Relaxed crystal structures

ErPd2In (Fm-3m), relaxed in PBE:
{"group": "Fm-3m", "cell": {"a": 6.761}, "sites": [["Er", "4a", 0, 0, 0], ["Pd", "8c", 0.25, 0.25, 0.25], ["In", "4b", 0.5, 0.5, 0.5]]}

ErPdIn (P-62m), relaxed in PBE:
{"group": "P-62m", "cell": {"a": 7.71, "c": 3.795}, "sites": [["Er", "3g", 0.594, 0, 0.5], ["In", "3f", 0.262, 0, 0], ["Pd", "2c", "1/3", "2/3", 0], ["Pd", "1b", 0, 0, 0.5]]}

LaPdIn (P-62m), relaxed in PBE:
{"group": "P-62m", "cell": {"a": 7.826, "c": 4.169}, "sites": [["La", "3g", 0.5868, 0, 0.5], ["In", "3f", 0.2473, 0, 0], ["Pd", "2c", "1/3", "2/3", 0], ["Pd", "1b", 0, 0, 0.5]]}

La2Pd2In (P4/mbm), relaxed in PBE:
{"group": "P4/mbm", "cell": {"a": 7.977, "c": 3.963}, "sites": [["La", "4h", 0.176, 0.676, 0.5], ["Pd", "4g", 0.3723, 0.8723, 0], ["In", "2a", 0, 0, 0]]}

Ti3Pd2In3 (P-62m), relaxed in PBE:
{"group": "P-62m", "cell": {"a": 7.447, "c": 3.077}, "sites": [["Ti", "3g", 0.5943, 0, 0.5], ["In", "3f", 0.2399, 0, 0], ["Pd", "2c", "1/3", "2/3", 0]]}

Mg2PdIn (Fm-3m), relaxed in PBE:
{"group": "Fm-3m", "cell": {"a": 6.732}, "sites": [["Pd", "4a", 0, 0, 0], ["Mg", "8c", 0.25, 0.25, 0.25], ["In", "4b", 0.5, 0.5, 0.5]]}

Sc2PdIn (Fm-3m), relaxed in PBE:
{"group": "Fm-3m", "cell": {"a": 6.896}, "sites": [["Pd", "4a", 0, 0, 0], ["Sc", "8c", 0.25, 0.25, 0.25], ["In", "4b", 0.5, 0.5, 0.5]]}

ScIn (Pm-3m), relaxed in PBE:
{"group": "Pm-3m", "cell": {"a": 3.565}, "sites": [["Sc", "1a", 0, 0, 0], ["In", "1b", 0.5, 0.5, 0.5]]}

CePdIn (P-62m), relaxed in PBE:
{"group": "P-62m", "cell": {"a": 7.745, "c": 4.032}, "sites": [["Ce", "3g", 0.5875, 0, 0.5], ["In", "3f", 0.2531, 0, 0], ["Pd", "2c", "1/3", "2/3", 0], ["Pd", "1b", 0, 0, 0.5]]}

Hf2Pd2In (P42/mnm), relaxed in PBE:
{"group": "P4_2/mnm", "cell": {"a": 7.507, "c": 6.84}, "sites": [["Hf", "4f", 0.3485, 0.3485, 0], ["Hf", "4g", 0.1836, 0.8164, 0], ["Pd", "8j", 0.1299, 0.1299, 0.2184], ["In", "4d", 0, 0.5, 0.25]]}

ScPdIn (P-62m), relaxed in PBE:
{"group": "P-62m", "cell": {"a": 7.702, "c": 3.463}, "sites": [["Sc", "3f", 0.3971, 0, 0], ["Pd", "1a", 0, 0, 0], ["Pd", "2d", "1/3", "2/3", 0.5], ["In", "3g", 0.7247, 0, 0.5]]}
